Relaxed structures from a DFT study of these cases:
- Sn on Ga's site with added F near the interface of amorphous Al2O3 on amorphous InGaZnO4
- Sn on Ga's site near the interface of amorphous Al2O3 on amorphous InGaZnO4

They can include metastable forms and reference structures, such as a clean host or a free molecule. Learned potentials proposed many of the starting structures, and made any amorphous part.

A periodic cell (Al52FGa19In20O158SnZn20), relaxed in HSE06:
271
Lattice="11 0 0 0 11 0 0 0 25.6374" pbc="T T T"
O 7.624 9.459 0.241
O 0.294 9.911 0.225
Ga 8.313 3.792 0.301
Zn 6.972 0.268 0.437
Zn 3.628 0.569 0.542
In 2.604 3.948 0.46
O 5.698 7.231 0.724
Ga 5.697 5.311 1.074
O 8.957 5.362 1.117
In 10.949 6.121 1.131
In 3.523 7.479 1.133
O 1.373 7.707 1.124
In 9.449 9.045 1.118
O 5.909 3.257 1.154
O 3.844 5.387 1.305
O 3.409 9.766 1.356
O 3.104 2.201 1.55
O 9.091 2.685 1.568
Zn 0.004 2.848 1.623
O 0.478 0.936 1.734
Zn 1.552 9.664 1.783
O 5.764 0.375 1.969
O 0.901 4.461 2.184
Ga 5.905 2.092 2.522
O 9.8 7.482 2.601
O 8.981 10.454 2.61
O 6.333 5.547 2.895
Zn 8.485 5.798 3
In 4.643 9.937 3.023
Ga 10.536 0.239 3.147
O 4.145 7.841 3.218
Ga 2.918 1.921 3.333
Zn 8.85 2.771 3.481
O 0.625 9.686 3.534
O 7.19 1.884 3.808
O 4.649 2.57 3.834
O 1.329 6.701 3.801
O 3.21 0.191 3.896
Ga 1.419 4.823 3.926
Zn 4.998 4.595 4.018
Ga 10.996 7.919 3.971
O 6.343 9.361 4.002
In 6.036 7.342 4.15
O 1.701 2.82 4.309
O 9.121 4.465 4.295
In 7.683 10.888 4.346
O 10.059 1.425 4.431
O 3.211 5.004 4.619
Zn 3.092 7.049 4.752
Zn 2.044 10.139 4.907
O 7.85 6.847 5.028
Ga 5.542 2.151 5.514
Zn 10.968 2.751 5.601
O 6.057 3.97 5.605
O 0.685 4.654 5.7
O 4.928 6.745 5.844
O 10.73 7.934 5.797
O 8.914 10.043 5.771
O 6.431 0.648 5.946
O 2.605 8.567 5.903
In 8.085 4.915 5.984
In 2.632 3.719 6.242
O 3.972 2.012 6.571
In 8.604 8.148 6.59
O 1.003 10.68 6.55
Zn 0.046 6.106 6.727
In 9.94 0.329 7.061
O 9.623 2.443 7.091
O 1.308 2.4 7.178
Zn 5.462 4.952 7.24
Zn 2.461 0.774 7.337
Sn 1.138 8.779 7.26
O 9.211 6.228 7.364
In 4.743 7.902 7.534
O 4.308 9.942 7.67
O 6.828 8.62 7.767
In 6.262 10.782 7.824
O 3.712 4.215 7.944
O 7.351 4.358 7.863
O 1.249 6.963 7.976
F 10.232 9.18 8.057
O 8.241 0.33 8.33
In 8.008 2.476 8.542
Ga 4.211 2.475 8.578
O 5.961 1.87 8.656
O 5.191 6.167 8.695
In 0.166 2.851 8.86
O 3.203 0.927 9.137
Zn 8.605 5.421 9.054
O 10.808 0.793 9.178
O 1.881 9.402 9.172
Ga 3.813 10.065 9.546
O 9.404 3.69 9.678
Ga 3.991 5.275 9.83
O 4.437 8.258 9.782
Zn 1.293 7.565 9.852
O 1.489 3.881 10.02
In 6.554 8.372 9.983
O 5.67 10.496 10.073
O 4.239 3.391 10.276
O 8.448 9.041 10.31
Zn 1.183 10.887 10.345
In 9.2 10.897 10.264
O 7.816 6.574 10.401
Zn 6.023 1.371 10.617
O 7.985 1.571 10.689
O 2.659 6.418 10.654
O 10.772 6.831 10.838
Ga 2.662 2.921 11.168
Ga 9.182 7.62 11.239
O 1.801 1.346 11.502
O 4.946 5.806 11.527
O 10.717 9.975 11.455
Zn 6.76 5.48 11.62
Ga 4.101 7.582 11.591
In 1.005 5.27 11.661
O 3.362 9.61 11.722
In 9.128 2.845 11.814
O 5.917 8.352 12.1
O 5.13 1.34 12.302
O 10.887 3.619 12.38
O 8.146 4.573 12.424
Zn 5.131 10.362 12.359
O 2.66 4.128 12.542
O 10.004 1.109 12.928
O 8.715 8.233 12.986
Ga 0.855 1.312 13.055
Ga 10.276 9.521 13.189
Zn 4.163 4.995 13.273
O 3.395 7.468 13.316
Ga 2.4 9.189 13.271
O 0.713 8.355 13.509
Ga 5.859 2.228 13.682
O 0.504 5.646 13.707
Ga 6.922 8.503 13.67
O 7.705 2.297 13.838
O 5.859 4.084 13.882
O 1.53 10.799 13.885
O 6.392 10.249 14.005
Al 7.805 4.129 14.093
Al 0.088 4.007 14.153
O 1.008 2.513 14.389
Al 0.654 7.044 14.677
O 9.658 10.109 14.799
In 9.27 1.208 14.911
O 9.456 3.758 14.905
O 7.604 5.672 15.001
O 3.239 9.321 15.022
O 5.882 7.649 15.13
O 4.182 5.777 15.235
Al 3.732 7.576 15.176
O 5.318 1.54 15.344
Al 6.213 0.008 15.589
Al 2.035 10.497 15.594
Al 5.904 5.736 15.667
O 2.072 6.839 15.652
O 10.285 7.297 15.737
O 3.121 3.479 15.826
Al 1.474 2.571 16.109
O 0.714 4.312 16.092
Al 2.518 5.131 16.052
Al 8.694 6.579 16.122
O 7.796 0.437 16.237
Al 9.948 9.041 16.211
O 2.325 1.044 16.307
O 8.242 8.335 16.335
Al 4.633 2.83 16.412
O 0.655 9.663 16.364
O 10.587 1.928 16.566
Al 9.862 3.62 16.721
O 5.819 4.164 16.661
O 5.59 9.812 16.717
Al 6.555 8.268 16.847
O 8.985 5.188 17.206
O 4.039 7.724 17.244
O 8.106 2.88 17.303
O 6.743 6.426 17.294
Al 7.305 4.418 17.592
O 2.855 10.238 17.726
Al 7.9 1.22 17.805
O 2.564 5.29 17.823
Al 4.301 9.357 17.821
O 4.358 2.032 17.936
Al 2.71 1.115 18.134
O 1.608 2.636 18.054
Al 1.134 9.643 18.057
Al 2.813 6.948 18.294
O 10.222 9.146 18.407
O 10.381 3.575 18.521
Al 10.926 1.83 18.59
Al 1.195 4.368 18.606
O 1.441 8.004 18.556
O 6.498 0.57 18.655
O 9.349 0.852 18.741
O 6.721 8.54 18.654
O 0.915 0.244 18.804
O 0.158 5.812 18.856
Al 7.23 6.846 19.105
Al 9.494 5.122 19.179
Al 10.748 7.497 19.215
O 7.482 4.834 19.305
O 8.978 6.917 19.268
Al 5.163 1.578 19.473
O 4.592 9.401 19.631
Al 9.526 10.322 19.586
Al 6.41 10.012 19.774
O 3.39 0.962 19.872
O 3.508 6.794 19.917
O 1.904 4.296 20.316
O 5.995 6.463 20.341
O 0.484 1.951 20.412
O 6.042 2.874 20.428
O 8.043 10.154 20.448
Al 0.994 0.237 20.683
Al 4.874 7.82 20.737
Al 6.196 4.695 20.77
O 2.107 9.803 20.821
O 5.617 0.424 20.88
O 9.79 4.797 20.91
Al 3.783 10.535 20.897
Al 2.972 5.533 21.019
O 0.136 7.549 20.952
O 10.479 10.375 21.029
Al 1.315 3.05 21.438
O 6.218 8.851 21.455
O 4.4 4.641 21.607
Al 1.694 8.217 21.748
Al 6.645 1.74 21.797
Al 0.064 5.862 21.766
O 3.634 8.241 22.014
O 1.828 6.318 22.111
Al 7.639 9.66 22.093
O 8.319 2.402 22.222
O 7.232 4.916 22.283
Al 8.925 4.266 22.372
O 1.013 0.5 22.489
O 2.71 2.508 22.477
O 0.419 3.991 22.607
O 3.874 10.959 22.694
Al 10.637 10.263 22.832
Al 4.166 3.43 22.88
O 7.032 0.14 22.966
O 9.086 9.107 22.963
O 5.664 2.518 23.072
O 9.807 6.003 23.057
Al 2.484 0.889 23.254
O 0.787 8.882 23.257
O 5.064 6.468 23.645
Al 5.373 10.822 23.628
Al 6.614 5.789 23.7
Al 4.149 7.914 23.651
Al 8.762 1.782 23.834
Al 9.287 7.506 23.761
O 10.025 0.556 24.147
O 9.338 3.597 24.199
O 7.598 7.193 24.209
O 5.375 9.147 24.244
Al 0.13 3.92 24.308
O 4.089 3.526 24.65
O 2.82 7.988 24.765
O 2.158 0.547 24.904
O 5.213 0.874 25.046
Al 5.75 2.698 24.959
Al 1.054 8.398 24.999
O 7.535 1.991 25.115
O 6.718 4.643 25.086
O 1.017 5.12 25.212
O 10.274 7.673 25.23
Al 6.556 8.231 25.218
O 0.582 2.561 25.328
Al 0.469 0.731 25.478

A periodic cell (Al52Ga20In20O158Zn20), relaxed in r2SCAN:
270
Lattice="11 0 0 0 11 0 0 0 25.6374" pbc="T T T"
Ga 8.296 3.741 0.341
O 7.617 9.461 0.261
O 0.31 9.912 0.265
Zn 6.97 0.264 0.482
In 2.576 3.913 0.489
Zn 3.624 0.537 0.579
O 5.702 7.207 0.774
Ga 5.686 5.268 1.081
In 10.921 6.113 1.134
O 1.365 7.697 1.144
In 9.452 9.05 1.13
O 5.897 3.209 1.166
O 8.933 5.298 1.185
In 3.512 7.451 1.161
O 3.833 5.353 1.325
O 3.413 9.749 1.395
O 3.11 2.16 1.593
O 9.103 2.598 1.576
Zn 0.003 2.849 1.686
O 0.492 0.941 1.801
Zn 1.561 9.626 1.837
O 5.777 0.324 2.035
O 0.906 4.467 2.192
Ga 5.867 2.063 2.551
O 9.786 7.457 2.571
O 8.992 10.454 2.637
O 6.326 5.44 2.888
Zn 8.505 5.742 3.082
In 4.616 9.91 3.105
Ga 10.559 0.208 3.209
O 4.109 7.807 3.253
Ga 2.859 1.871 3.374
Zn 8.85 2.707 3.475
O 0.635 9.654 3.576
O 7.185 1.881 3.819
O 1.342 6.726 3.819
O 4.606 2.519 3.867
Ga 1.425 4.851 3.936
O 3.137 0.141 3.978
Zn 4.994 4.538 4.029
Ga 10.944 7.89 3.972
O 6.352 9.275 4.026
In 6.019 7.246 4.096
O 1.638 2.837 4.305
O 9.258 4.347 4.338
In 7.655 10.855 4.335
O 10.063 1.332 4.562
O 3.221 4.984 4.617
Zn 3.087 7.015 4.804
O 7.854 6.674 4.916
Zn 2.006 10.027 5.013
Ga 5.517 2.128 5.539
Zn 10.887 2.912 5.537
O 6.083 3.926 5.614
O 10.548 7.903 5.725
O 0.727 4.744 5.759
O 4.965 6.681 5.848
O 8.87 10.033 5.813
O 6.35 0.578 5.894
In 8.16 4.763 6.038
O 2.73 8.501 6.049
In 2.598 3.709 6.26
In 8.519 8.06 6.443
O 3.943 2.018 6.592
Zn 0.067 6.275 6.711
O 1.006 10.532 6.678
In 9.985 0.447 6.894
O 9.546 2.593 7.021
O 1.245 2.332 7.121
Zn 5.47 5.029 7.189
Zn 2.468 0.74 7.365
O 9.186 6.198 7.358
Ga 1.516 8.875 7.438
In 4.66 7.959 7.468
O 6.782 8.607 7.675
O 4.276 10.033 7.702
In 6.291 10.769 7.808
O 3.714 4.261 7.935
O 7.3 4.375 7.926
O 1.047 7.245 8.024
O 8.293 0.356 8.243
O 5.964 1.852 8.618
Ga 4.228 2.509 8.555
In 7.999 2.491 8.553
O 5.198 6.23 8.672
In 0.172 2.875 8.83
O 10.797 0.795 9.106
Zn 8.607 5.432 9.06
O 3.205 1.001 9.176
O 1.946 9.466 9.248
Ga 3.838 10.117 9.609
O 9.421 3.696 9.69
Ga 4.003 5.305 9.791
O 4.441 8.292 9.764
Zn 1.262 7.65 9.902
In 6.571 8.307 9.9
O 1.535 3.881 9.98
O 8.55 8.963 10.035
O 5.734 10.502 10.08
In 9.178 10.887 10.198
O 4.304 3.419 10.259
Zn 1.176 10.947 10.308
O 7.812 6.561 10.417
Zn 5.994 1.407 10.589
O 2.656 6.444 10.619
O 7.967 1.559 10.665
O 10.774 6.814 10.838
Ga 2.721 2.909 11.127
Ga 9.198 7.644 11.191
O 10.715 9.96 11.371
O 1.803 1.367 11.475
O 4.949 5.821 11.511
In 1.023 5.253 11.623
Zn 6.754 5.46 11.631
Ga 4.12 7.601 11.559
O 3.411 9.669 11.709
In 9.128 2.83 11.796
O 5.951 8.359 12.056
O 5.103 1.362 12.274
Zn 5.194 10.373 12.323
O 10.911 3.575 12.374
O 8.179 4.59 12.407
O 2.68 4.111 12.52
O 10.009 1.052 12.899
O 8.72 8.326 12.902
Ga 0.854 1.367 13.022
Ga 10.298 9.61 13.145
Ga 2.415 9.229 13.232
Zn 4.164 5.01 13.252
O 3.403 7.499 13.282
O 0.719 8.393 13.456
Ga 5.856 2.242 13.65
Ga 6.936 8.517 13.636
O 0.503 5.652 13.67
O 7.711 2.3 13.799
O 5.871 4.101 13.845
O 1.514 10.828 13.848
O 6.408 10.269 13.979
Al 0.09 4.021 14.147
Al 7.811 4.141 14.072
O 0.997 2.517 14.395
Al 0.661 7.071 14.616
O 9.659 10.117 14.784
In 9.276 1.215 14.901
O 9.453 3.758 14.894
O 7.611 5.693 14.976
O 3.241 9.35 14.998
Al 3.735 7.601 15.146
O 5.884 7.673 15.111
O 4.186 5.795 15.206
O 5.319 1.555 15.319
Al 6.212 0.02 15.569
O 2.072 6.861 15.609
Al 2.026 10.523 15.556
Al 5.908 5.763 15.651
O 10.299 7.31 15.694
O 3.119 3.496 15.812
Al 2.514 5.154 16.031
Al 1.479 2.583 16.108
O 0.708 4.328 16.076
Al 8.716 6.587 16.091
O 7.795 0.442 16.228
Al 9.958 9.052 16.193
O 2.333 1.054 16.297
O 8.254 8.339 16.325
Al 4.635 2.843 16.393
O 0.664 9.68 16.35
O 10.591 1.935 16.571
O 5.823 4.178 16.632
Al 9.86 3.63 16.717
O 5.591 9.826 16.704
Al 6.566 8.286 16.837
O 8.984 5.203 17.191
O 4.036 7.737 17.236
O 8.102 2.888 17.294
O 6.729 6.44 17.288
Al 7.3 4.43 17.582
O 2.867 10.256 17.742
Al 7.898 1.225 17.8
O 2.562 5.305 17.808
Al 4.308 9.368 17.821
O 4.367 2.049 17.925
Al 1.144 9.657 18.047
Al 2.717 1.126 18.132
O 1.613 2.649 18.051
Al 2.82 6.959 18.298
O 10.224 9.157 18.402
O 10.378 3.584 18.518
Al 10.923 1.837 18.593
Al 1.201 4.38 18.61
O 1.446 8.017 18.551
O 6.735 8.561 18.648
O 6.497 0.575 18.653
O 9.344 0.858 18.746
O 0.917 0.253 18.805
O 0.158 5.823 18.852
Al 7.228 6.86 19.101
Al 9.493 5.13 19.182
Al 10.752 7.51 19.215
O 7.486 4.839 19.299
O 8.978 6.929 19.276
Al 5.168 1.595 19.471
O 4.598 9.402 19.639
Al 9.522 10.324 19.592
Al 6.413 10.021 19.775
O 3.394 0.984 19.875
O 3.5 6.796 19.926
O 1.899 4.298 20.324
O 5.993 6.469 20.338
O 0.475 1.955 20.416
O 6.051 2.878 20.436
O 8.04 10.162 20.464
Al 0.994 0.241 20.689
Al 4.869 7.822 20.75
Al 6.202 4.7 20.775
O 2.119 9.812 20.834
O 5.616 0.427 20.881
O 9.792 4.802 20.913
Al 3.793 10.558 20.903
Al 2.969 5.533 21.033
O 0.143 7.558 20.956
O 10.481 10.372 21.036
Al 1.306 3.049 21.451
O 6.216 8.842 21.474
O 4.403 4.642 21.616
Al 6.642 1.733 21.813
Al 0.057 5.873 21.776
Al 1.702 8.223 21.763
O 3.632 8.222 22.036
O 1.821 6.309 22.132
Al 7.636 9.655 22.109
O 8.323 2.389 22.24
O 7.239 4.911 22.292
Al 8.937 4.255 22.383
O 1.014 0.508 22.5
O 2.706 2.511 22.485
O 0.389 3.967 22.625
O 3.879 10.958 22.712
Al 10.64 10.267 22.846
Al 4.161 3.435 22.898
O 7.022 0.131 22.986
O 9.086 9.104 22.978
O 5.659 2.513 23.088
O 9.799 6.001 23.067
Al 2.486 0.891 23.275
O 0.795 8.89 23.274
Al 6.615 5.768 23.721
O 5.054 6.433 23.676
Al 4.147 7.887 23.673
Al 5.369 10.798 23.665
Al 9.275 7.502 23.776
Al 8.764 1.768 23.857
O 10.035 0.55 24.179
O 9.333 3.582 24.232
O 7.591 7.177 24.244
Al 0.124 3.908 24.335
O 5.37 9.12 24.273
O 4.072 3.502 24.673
O 2.818 7.978 24.784
O 2.162 0.545 24.928
Al 5.735 2.675 24.977
Al 1.057 8.394 25.018
O 5.209 0.851 25.084
O 7.528 1.969 25.136
O 6.707 4.611 25.1
O 1.005 5.133 25.211
O 10.271 7.672 25.236
Al 6.551 8.216 25.262
O 0.599 2.565 25.379
Al 0.479 0.729 25.527
